Relaxed structures: P63/mmc Ti3Al(10-10) on Im-3m Ta(100)

3 cells of Ti3Al(10-10) on 7 of Ta(100), with [1-21-3] along [02-1]; the film is strained by +0.0% and −4.6% in the plane and +2.3% along its normal. The learned potential PET-MAD placed the film on the substrate, for up to three pairs of terminations. DFT then relaxed up to 6 Å on each side of the interface, with the rest of the substrate held and the rest of the film rigid, and the same atoms of each slab alone.

The interface (18 Al, 49 Ta and 54 Ti atoms), relaxed in r2SCAN+rVV10:
121
Lattice="3.294 6.588 0 -9.8821 3.294 0 0 0 38.4" pbc="T T F"
Ta -6.594 3.293 6.705
Ta -3.3 3.293 6.705
Ta -0.006 3.293 6.705
Ta -6.594 6.587 6.705
Ta -3.3 6.587 6.705
Ta -0.006 6.587 6.705
Ta 3.288 6.587 6.705
Ta -1.651 1.644 8.145
Ta -8.239 4.938 8.145
Ta -4.945 4.938 8.145
Ta -1.651 4.938 8.145
Ta 1.643 4.938 8.145
Ta -4.945 8.232 8.145
Ta -1.651 8.232 8.145
Ta -6.59 3.292 9.812
Ta -3.296 3.292 9.812
Ta -0.002 3.292 9.812
Ta -6.59 6.586 9.812
Ta -3.296 6.586 9.812
Ta -0.002 6.586 9.812
Ta 3.292 6.586 9.812
Ta -4.941 1.647 11.49
Ta -1.647 1.647 11.49
Ta -8.235 4.941 11.49
Ta -4.941 4.941 11.49
Ta -1.647 4.941 11.49
Ta 1.647 4.941 11.49
Ta -4.941 8.235 11.49
Ta -6.569 3.272 13.148
Ta -0.047 3.283 13.096
Ta -6.539 6.503 13.093
Ta -0.042 6.673 13.118
Ta -6.558 9.87 13.077
Ta -3.291 3.321 13.161
Ta -3.287 6.582 13.181
Ta 1.61 4.909 14.51
Ta -1.505 1.721 14.794
Ta -8.336 4.837 14.758
Ta -1.611 5.095 14.811
Ta -4.948 8.079 14.754
Ta -4.911 1.746 14.888
Ta -4.945 4.866 14.888
Ta -6.767 9.351 16.215
Ta 0.264 3.667 16.307
Ta -6.853 3.241 16.501
Ta -6.851 6.315 16.459
Ta -3.311 6.644 16.505
Ta 0.311 6.943 16.459
Ta -2.976 3.459 16.557
Ti 0.489 1.031 17.934
Ti -4.809 2.069 18.09
Ti -5.129 4.94 18.11
Ti -1.212 5.677 18.088
Ti -5.439 7.839 18.105
Ti -0.504 3.213 18.629
Al 1.601 5.17 18.613
Ti -2.285 1.176 19.196
Ti -7.646 5.873 19.19
Al -7.14 3.144 19.26
Al -2.924 3.968 19.297
Ti -3.323 6.876 19.329
Ti -6.181 9.046 20.554
Ti -0.572 4.738 20.705
Al -0.02 1.861 20.829
Ti -5.011 3.538 20.8
Al -5.532 6.314 20.806
Al -1.134 7.416 20.833
Ti 1.851 3.817 21.647
Ti -2.508 2.689 21.688
Ti -7.423 4.434 21.733
Ti -3.052 5.491 21.717
Ti 1.356 6.598 21.735
Ti -3.673 8.23 21.699
Ti 0.252 0.576 23.338
Ti -4.732 2.188 23.34
Ti -0.34 3.286 23.34
Ti -5.238 4.968 23.338
Ti -0.846 6.066 23.338
Ti -5.83 7.679 23.34
Al -2.24 1.383 24.212
Al -7.73 5.775 24.212
Al -3.338 6.873 24.212
Ti -7.182 3.03 24.306
Ti -2.79 4.128 24.306
Ti 1.602 5.226 24.306
Ti -0.044 1.93 25.804
Ti -5.534 6.322 25.804
Ti -1.142 7.42 25.804
Al -4.984 3.578 25.898
Al -0.592 4.676 25.898
Al -6.082 9.068 25.898
Ti -2.494 2.775 26.772
Ti 1.898 3.873 26.772
Ti -7.477 4.386 26.772
Ti -3.085 5.484 26.772
Ti 1.307 6.582 26.772
Ti -3.592 8.265 26.772
Ti 0.208 0.544 28.412
Ti -4.692 2.211 28.407
Ti -0.3 3.309 28.407
Ti -5.282 4.936 28.412
Ti -0.89 6.034 28.412
Ti -5.79 7.701 28.407
Al -7.183 3.027 29.271
Al -2.791 4.125 29.271
Al 1.601 5.223 29.271
Ti -2.243 1.379 29.414
Ti -7.733 5.771 29.414
Ti -3.341 6.869 29.414
Ti -4.984 3.573 30.811
Ti -0.592 4.671 30.811
Ti -6.082 9.063 30.811
Al -0.047 1.928 30.992
Al -5.537 6.32 30.992
Al -1.145 7.418 30.992
Ti -2.546 2.817 31.758
Ti 1.846 3.915 31.758
Ti -7.432 4.331 31.752
Ti -3.04 5.429 31.752
Ti 1.352 6.527 31.752
Ti -3.644 8.307 31.758

The strained slab of P63/mmc Ti3Al(10-10) alone (18 Al and 54 Ti atoms), relaxed in r2SCAN+rVV10:
72
Lattice="3.294 6.588 0 -9.8821 3.294 0 0 0 26.88" pbc="T T F"
Ti 0.225 0.653 6.755
Ti -4.669 2.127 6.755
Ti -0.278 3.225 6.755
Ti -5.266 5.045 6.755
Ti -0.873 6.143 6.755
Ti -5.767 7.617 6.755
Al -7.163 3.037 7.454
Al -2.772 4.135 7.454
Al 1.621 5.233 7.453
Ti -2.222 1.39 7.686
Ti -7.712 5.782 7.686
Ti -3.32 6.88 7.686
Ti -4.968 3.586 9.058
Ti -0.576 4.684 9.058
Ti -6.066 9.076 9.058
Al -0.026 1.939 9.226
Al -5.516 6.331 9.226
Al -1.124 7.429 9.226
Ti -2.513 2.746 10.082
Ti 1.879 3.844 10.082
Ti -7.422 4.426 10.082
Ti -3.03 5.524 10.082
Ti 1.362 6.622 10.082
Ti -3.611 8.236 10.082
Ti 0.27 0.583 11.725
Ti -4.713 2.195 11.727
Ti -0.321 3.293 11.727
Ti -5.22 4.975 11.725
Ti -0.828 6.073 11.725
Ti -5.811 7.686 11.727
Al -2.222 1.39 12.599
Al -7.712 5.782 12.599
Al -3.32 6.88 12.599
Ti -7.163 3.037 12.693
Ti -2.771 4.135 12.693
Ti 1.621 5.233 12.693
Ti -0.026 1.937 14.191
Ti -5.516 6.329 14.191
Ti -1.124 7.427 14.191
Al -4.966 3.585 14.284
Al -0.574 4.683 14.284
Al -6.064 9.075 14.284
Ti -2.475 2.782 15.158
Ti 1.916 3.88 15.158
Ti -7.459 4.393 15.159
Ti -3.067 5.491 15.159
Ti 1.325 6.589 15.159
Ti -3.574 8.272 15.158
Ti 0.227 0.551 16.799
Ti -4.674 2.218 16.794
Ti -0.282 3.316 16.794
Ti -5.263 4.943 16.799
Ti -0.871 6.041 16.799
Ti -5.772 7.708 16.794
Al -7.165 3.034 17.657
Al -2.773 4.132 17.657
Al 1.619 5.23 17.657
Ti -2.225 1.386 17.8
Ti -7.715 5.778 17.8
Ti -3.323 6.876 17.8
Ti -4.965 3.58 19.198
Ti -0.573 4.678 19.198
Ti -6.063 9.07 19.198
Al -0.029 1.935 19.378
Al -5.519 6.327 19.378
Al -1.127 7.425 19.378
Ti -2.528 2.824 20.144
Ti 1.864 3.922 20.144
Ti -7.413 4.338 20.139
Ti -3.021 5.436 20.139
Ti 1.371 6.534 20.139
Ti -3.626 8.314 20.144

The interface (18 Al, 49 Ta and 54 Ti atoms), relaxed in r2SCAN+rVV10:
121
Lattice="3.294 6.588 0 -9.8821 3.294 0 0 0 38.4" pbc="T T F"
Ta -6.594 3.293 6.625
Ta -3.3 3.293 6.625
Ta -0.006 3.293 6.625
Ta -6.594 6.587 6.625
Ta -3.3 6.587 6.625
Ta -0.006 6.587 6.625
Ta 3.288 6.587 6.625
Ta -1.651 1.644 8.065
Ta -8.239 4.938 8.065
Ta -4.945 4.938 8.065
Ta -1.651 4.938 8.065
Ta 1.643 4.938 8.065
Ta -4.945 8.232 8.065
Ta -1.651 8.232 8.065
Ta -6.59 3.292 9.731
Ta -3.296 3.292 9.731
Ta -0.002 3.292 9.731
Ta -6.59 6.586 9.731
Ta -3.296 6.586 9.731
Ta -0.002 6.586 9.731
Ta 3.292 6.586 9.731
Ta -4.941 1.647 11.409
Ta -1.647 1.647 11.409
Ta -8.235 4.941 11.409
Ta -4.941 4.941 11.409
Ta -1.647 4.941 11.409
Ta 1.647 4.941 11.409
Ta -4.941 8.235 11.409
Ta -0.029 0.027 13.047
Ta -6.563 3.265 13.035
Ta -6.578 6.607 13.03
Ta -3.282 3.275 13.069
Ta -0.029 3.349 13.057
Ta -3.27 6.539 13.056
Ta 0.002 6.611 13.079
Ta -5.011 4.828 14.646
Ta -8.229 5.002 14.571
Ta -4.946 8.2 14.634
Ta 1.725 5.075 14.685
Ta -1.673 8.141 14.74
Ta -1.6 1.743 14.776
Ta -1.645 4.931 14.786
Ta -6.762 3.168 16.188
Ta -6.576 6.59 16.21
Ta -9.629 3.511 16.288
Ta 0.309 3.466 16.344
Ta -3.571 6.41 16.308
Ta -3.429 3.132 16.44
Ta 0.099 6.736 16.447
Ti -1.68 4.931 17.811
Al -1.285 1.941 17.999
Ti 2.199 5.615 18.038
Al -2.058 7.962 17.96
Ti -5.578 4.268 18.054
Ti -4.886 8.424 18.32
Al -6.796 6.516 18.743
Ti -8.504 4.426 18.884
Ti 0.545 3.93 19.141
Ti -3.972 5.99 19.127
Ti -3.517 3.079 19.244
Ti 0.131 6.834 19.232
Ti -5.919 2.409 20.582
Ti -0.852 0.883 20.733
Ti -6.299 5.15 20.847
Ti -1.935 6.298 20.823
Ti -6.846 8.097 20.784
Ti -1.44 3.574 20.854
Al -3.366 1.661 21.644
Al 1.088 2.754 21.573
Al -4.426 7.141 21.624
Ti -8.262 3.34 21.677
Ti -3.873 4.384 21.733
Ti 0.52 5.505 21.72
Ti -1.135 2.205 23.209
Ti -6.625 6.597 23.209
Ti -2.233 7.695 23.209
Al -6.075 3.853 23.303
Al -1.683 4.951 23.303
Al 2.709 6.049 23.303
Ti -3.585 3.05 24.177
Ti 0.807 4.148 24.177
Ti -8.568 4.661 24.177
Ti -4.176 5.759 24.177
Ti 0.216 6.857 24.177
Ti -4.683 8.54 24.177
Ti -0.882 0.816 25.831
Ti -5.78 2.498 25.829
Ti -1.388 3.596 25.829
Ti -6.372 5.209 25.831
Ti -1.98 6.307 25.831
Ti -6.878 7.988 25.829
Al -8.272 3.305 26.704
Al -3.88 4.403 26.704
Al 0.512 5.501 26.704
Ti -3.332 1.658 26.797
Ti 1.06 2.756 26.797
Ti -4.43 7.148 26.797
Ti -6.078 3.854 28.279
Ti -1.686 4.952 28.279
Ti 2.706 6.05 28.279
Al -1.137 2.208 28.373
Al -6.627 6.6 28.373
Al -2.235 7.698 28.373
Ti -3.642 3.039 29.27
Ti 0.75 4.137 29.27
Ti -8.514 4.674 29.269
Ti -4.122 5.772 29.269
Ti 0.27 6.87 29.269
Ti -4.74 8.529 29.27
Ti -0.818 0.84 30.859
Ti -5.842 2.465 30.864
Ti -1.45 3.563 30.864
Ti -6.308 5.232 30.859
Ti -1.916 6.33 30.859
Ti -6.94 7.955 30.864
Al -3.334 1.657 31.721
Al 1.058 2.755 31.721
Al -4.432 7.147 31.721
Ti -8.275 3.307 31.846
Ti -3.882 4.405 31.846
Ti 0.509 5.503 31.846

The strained slab of P63/mmc Ti3Al(10-10) alone (18 Al and 54 Ti atoms), relaxed in r2SCAN+rVV10:
72
Lattice="3.294 6.588 0 -9.8821 3.294 0 0 0 26.88" pbc="T T F"
Ti -6.074 3.881 6.583
Ti -1.682 4.979 6.582
Ti 2.71 6.078 6.583
Al -1.132 2.237 6.72
Al -6.622 6.629 6.72
Al -2.23 7.727 6.72
Ti -3.649 3.07 7.556
Ti 0.743 4.168 7.557
Ti -8.496 4.697 7.56
Ti -4.105 5.795 7.561
Ti 0.287 6.893 7.56
Ti -4.747 8.56 7.556
Ti -0.82 0.858 9.211
Ti -5.834 2.519 9.21
Ti -1.442 3.617 9.21
Ti -6.31 5.25 9.211
Ti -1.917 6.348 9.21
Ti -6.932 8.009 9.21
Al -3.327 1.69 10.033
Al 1.065 2.788 10.033
Al -4.425 7.18 10.033
Ti -8.267 3.338 10.177
Ti -3.875 4.436 10.177
Ti 0.517 5.534 10.177
Ti -1.13 2.237 11.647
Ti -6.62 6.629 11.647
Ti -2.228 7.727 11.647
Al -6.071 3.884 11.741
Al -1.679 4.982 11.741
Al 2.714 6.08 11.741
Ti -3.58 3.081 12.615
Ti 0.812 4.179 12.615
Ti -8.563 4.692 12.616
Ti -4.171 5.79 12.616
Ti 0.221 6.888 12.616
Ti -4.678 8.571 12.615
Ti -0.877 0.848 14.27
Ti -5.775 2.529 14.268
Ti -1.383 3.627 14.268
Ti -6.367 5.24 14.27
Ti -1.975 6.338 14.27
Ti -6.873 8.019 14.268
Al -8.267 3.336 15.142
Al -3.875 4.434 15.142
Al 0.517 5.532 15.142
Ti -3.327 1.689 15.235
Ti 1.065 2.787 15.235
Ti -4.425 7.179 15.235
Ti -6.073 3.885 16.717
Ti -1.681 4.983 16.717
Ti 2.711 6.081 16.717
Al -1.132 2.239 16.811
Al -6.623 6.632 16.811
Al -2.23 7.73 16.811
Ti -3.637 3.07 17.709
Ti 0.755 4.168 17.709
Ti -8.509 4.705 17.707
Ti -4.117 5.803 17.707
Ti 0.275 6.901 17.707
Ti -4.735 8.56 17.709
Ti -0.814 0.871 19.297
Ti -5.838 2.496 19.302
Ti -1.446 3.594 19.302
Ti -6.304 5.263 19.297
Ti -1.912 6.361 19.297
Ti -6.936 7.986 19.302
Al -3.33 1.688 20.159
Al 1.062 2.786 20.159
Al -4.428 7.178 20.159
Ti -8.27 3.338 20.285
Ti -3.878 4.437 20.285
Ti 0.514 5.535 20.285
